Relaxed structures from a DFT study of interstitial O at the asymmetric 61.9° grain boundary (1 -5 5)/(-7 -1 1) (Σ17) in bcc Mo

They can include metastable forms and reference structures, such as a clean host or a free molecule. Learned potentials proposed many of the starting structures, and made any amorphous part.

The boundary with its guests taken out again (Mo274), relaxed in r2SCAN:
274
Lattice="8.9117 0 -0.0006 2.2279 15.9106 0.0083 4.4409 -2.6887 30.6779" pbc="T T T"
Mo 7.794 7.972 0.002
Mo 5.57 9.516 0.229
Mo 10.025 9.514 0.234
Mo 3.337 11.074 0.463
Mo 7.802 11.073 0.464
Mo 5.569 12.628 0.693
Mo 10.025 12.629 0.693
Mo 3.34 14.19 0.903
Mo 7.798 14.188 0.902
Mo 5.569 15.752 1.098
Mo 10.027 15.754 1.097
Mo 1.115 1.419 1.298
Mo 5.57 1.414 1.295
Mo 3.342 2.983 1.518
Mo 7.797 2.984 1.518
Mo 5.569 4.54 1.75
Mo 1.113 4.547 1.766
Mo 3.343 6.088 1.98
Mo 7.795 6.089 1.981
Mo 5.569 7.642 2.216
Mo 10.025 7.642 2.209
Mo 3.345 9.207 2.427
Mo 7.793 9.206 2.428
Mo 5.57 10.756 2.676
Mo 10.025 10.754 2.676
Mo 3.344 12.312 2.91
Mo 7.794 12.31 2.91
Mo 5.569 13.868 3.109
Mo 10.025 13.861 3.108
Mo 3.34 15.437 3.291
Mo 7.799 15.435 3.288
Mo 3.339 1.111 3.472
Mo 7.8 1.108 3.47
Mo 1.113 2.689 3.703
Mo 5.57 2.689 3.7
Mo 7.799 4.25 3.974
Mo 3.338 4.251 3.975
Mo 5.57 5.779 4.243
Mo 10.025 5.792 4.236
Mo 3.347 7.304 4.382
Mo 7.791 7.302 4.384
Mo 5.568 8.873 4.639
Mo 10.024 8.872 4.614
Mo 3.34 10.46 4.87
Mo 7.797 10.46 4.869
Mo 5.57 12.005 5.154
Mo 10.024 12.003 5.153
Mo 3.342 13.573 5.354
Mo 7.797 13.573 5.353
Mo 5.568 15.127 5.476
Mo 10.026 15.128 5.476
Mo 1.113 0.809 5.605
Mo 5.569 0.806 5.598
Mo 3.335 2.401 5.84
Mo 7.803 2.4 5.84
Mo 5.569 3.969 6.166
Mo 10.024 4.041 6.208
Mo 3.346 5.465 6.601
Mo 7.792 5.466 6.599
Mo 3.312 8.378 6.614
Mo 7.825 8.383 6.614
Mo 5.569 6.95 6.886
Mo 5.568 10.043 7.042
Mo 10.025 9.995 7.046
Mo 3.331 11.699 7.389
Mo 7.806 11.696 7.392
Mo 5.568 13.348 7.613
Mo 10.023 13.348 7.61
Mo 3.346 0.59 7.726
Mo 7.793 0.59 7.724
Mo 3.342 14.956 7.711
Mo 7.797 14.96 7.709
Mo 5.569 2.017 7.889
Mo 10.024 2.006 7.891
Mo 10.023 7.204 7.862
Mo 3.379 3.466 8.383
Mo 7.758 3.466 8.382
Mo 5.568 4.963 8.851
Mo 3.362 9.247 8.851
Mo 7.773 9.246 8.853
Mo 10.026 4.757 8.954
Mo 5.566 11.29 9.296
Mo 10.023 11.292 9.302
Mo 3.38 6.596 9.45
Mo 7.756 6.594 9.452
Mo 7.792 13.325 9.656
Mo 12.251 13.325 9.657
Mo 3.338 -0.454 9.968
Mo 7.791 -0.456 9.966
Mo 5.566 8.748 10.197
Mo 10.022 8.78 10.166
Mo 5.562 2.038 10.376
Mo 10.017 2.023 10.353
Mo 3.345 4.214 10.83
Mo 7.783 4.214 10.83
Mo 3.337 10.96 10.752
Mo 7.793 10.958 10.751
Mo 5.566 13.131 11.139
Mo 10.02 13.133 11.137
Mo 5.563 6.335 11.224
Mo 10.019 6.351 11.152
Mo 5.564 -0.567 11.437
Mo 10.021 -0.571 11.441
Mo 3.339 1.636 11.803
Mo 7.789 1.636 11.803
Mo 3.34 8.456 11.756
Mo 7.786 8.455 11.756
Mo 5.563 3.849 12.278
Mo 10.02 3.851 12.264
Mo 5.564 10.629 12.271
Mo 10.019 10.643 12.279
Mo 3.33 6.018 12.732
Mo 7.794 6.018 12.731
Mo 7.787 12.84 12.698
Mo 12.251 12.839 12.697
Mo 3.334 -0.862 13.042
Mo 7.791 -0.863 13.04
Mo 10.018 8.164 13.244
Mo 5.563 8.161 13.273
Mo 5.562 1.313 13.399
Mo 10.018 1.319 13.389
Mo 3.332 3.502 13.833
Mo 7.792 3.503 13.834
Mo 7.79 10.334 13.775
Mo 12.246 10.333 13.774
Mo 5.561 12.533 14.199
Mo 10.018 12.532 14.192
Mo 5.562 5.685 14.33
Mo 10.018 5.687 14.306
Mo 5.562 -1.17 14.544
Mo 10.016 -1.166 14.544
Mo 7.788 7.854 14.839
Mo 12.247 7.854 14.839
Mo 3.333 1.023 14.91
Mo 7.788 1.025 14.91
Mo 5.561 10.027 15.328
Mo 10.018 10.026 15.326
Mo 5.56 3.212 15.353
Mo 10.017 3.211 15.351
Mo 3.331 5.384 15.84
Mo 7.79 5.385 15.84
Mo 7.79 12.213 15.77
Mo 12.245 12.215 15.769
Mo 5.562 14.404 16.135
Mo 10.017 14.408 16.135
Mo 10.016 7.553 16.349
Mo 5.56 7.551 16.374
Mo 5.56 0.706 16.488
Mo 10.017 0.705 16.48
Mo 7.787 9.735 16.846
Mo 12.246 9.736 16.846
Mo 3.332 2.905 16.905
Mo 7.788 2.904 16.904
Mo 5.561 11.92 17.291
Mo 10.016 11.925 17.281
Mo 5.561 5.074 17.436
Mo 10.016 5.077 17.406
Mo 7.787 14.101 17.64
Mo 12.244 14.1 17.638
Mo 7.784 7.221 17.949
Mo 12.249 7.22 17.947
Mo 3.327 0.399 17.982
Mo 7.792 0.398 17.981
Mo 5.559 2.595 18.401
Mo 10.015 2.609 18.408
Mo 5.559 9.387 18.415
Mo 10.016 9.39 18.402
Mo 7.793 4.783 18.924
Mo 12.238 4.782 18.924
Mo 7.79 11.602 18.876
Mo 12.239 11.603 18.876
Mo 5.557 13.81 19.238
Mo 10.014 13.805 19.243
Mo 5.558 0.105 19.543
Mo 10.012 0.107 19.54
Mo 5.559 6.887 19.527
Mo 10.015 6.903 19.456
Mo 7.795 9.025 19.85
Mo 12.233 9.024 19.849
Mo 7.785 2.28 19.928
Mo 12.241 2.279 19.928
Mo 5.561 11.215 20.326
Mo 10.016 11.2 20.304
Mo 5.556 4.458 20.513
Mo 10.012 4.49 20.483
Mo 7.787 13.694 20.714
Mo 12.24 13.692 20.711
Mo 3.327 -0.087 21.023
Mo 7.786 -0.087 21.023
Mo 7.822 6.644 21.227
Mo 12.199 6.642 21.229
Mo 5.555 1.946 21.378
Mo 10.012 1.948 21.383
Mo 5.553 8.481 21.725
Mo 7.805 3.992 21.827
Mo 12.217 3.991 21.828
Mo 10.011 8.276 21.829
Mo 7.82 9.772 22.297
Mo 12.2 9.773 22.296
Mo 5.555 6.034 22.818
Mo 5.554 11.232 22.789
Mo 10.009 11.222 22.791
Mo 7.781 -1.721 22.97
Mo 12.237 -1.718 22.968
Mo 7.785 12.648 22.955
Mo 12.233 12.649 22.953
Mo 5.555 -0.11 23.069
Mo 10.011 -0.11 23.067
Mo 7.773 1.543 23.288
Mo 12.248 1.539 23.291
Mo 5.553 3.243 23.634
Mo 10.01 3.195 23.637
Mo 10.009 6.289 23.794
Mo 7.753 4.855 24.066
Mo 12.266 4.86 24.066
Mo 7.787 7.772 24.081
Mo 12.232 7.773 24.079
Mo 5.555 9.197 24.472
Mo 10.01 9.269 24.513
Mo 7.775 10.838 24.839
Mo 12.244 10.837 24.839
Mo 10.009 12.432 25.082
Mo 14.465 12.429 25.075
Mo 5.552 -1.89 25.203
Mo 10.01 -1.889 25.203
Mo 7.781 -0.335 25.327
Mo 12.237 -0.334 25.325
Mo 5.554 1.235 25.526
Mo 10.009 1.233 25.526
Mo 7.781 2.778 25.811
Mo 12.238 2.778 25.81
Mo 10.01 4.365 26.041
Mo 5.554 4.366 26.066
Mo 7.788 5.936 26.295
Mo 12.231 5.934 26.297
Mo 5.553 7.446 26.443
Mo 10.009 7.459 26.437
Mo 7.779 8.988 26.705
Mo 12.24 8.987 26.705
Mo 10.009 10.549 26.98
Mo 14.465 10.549 26.977
Mo 7.778 12.131 27.21
Mo 12.239 12.128 27.207
Mo 7.78 -2.197 27.392
Mo 12.238 -2.199 27.389
Mo 5.554 -0.622 27.572
Mo 10.01 -0.63 27.571
Mo 7.784 0.928 27.77
Mo 12.235 0.927 27.769
Mo 5.553 2.484 28.003
Mo 10.009 2.482 28.004
Mo 7.786 4.032 28.252
Mo 12.233 4.032 28.253
Mo 5.554 5.596 28.47
Mo 10.009 5.596 28.463
Mo 7.783 7.149 28.698
Mo 12.235 7.15 28.699
Mo 10.009 8.698 28.93
Mo 14.465 8.691 28.914
Mo 7.781 10.254 29.161
Mo 12.236 10.256 29.162
Mo 10.008 11.824 29.385
Mo 14.464 11.819 29.382
Mo 5.551 -2.516 29.583
Mo 10.01 -2.514 29.582
Mo 7.781 -0.95 29.778
Mo 12.239 -0.952 29.777
Mo 5.553 0.609 29.987
Mo 10.009 0.61 29.987
Mo 7.776 2.165 30.216
Mo 12.242 2.164 30.216
Mo 5.553 3.725 30.446
Mo 10.009 3.722 30.45
Mo 7.784 5.266 30.678
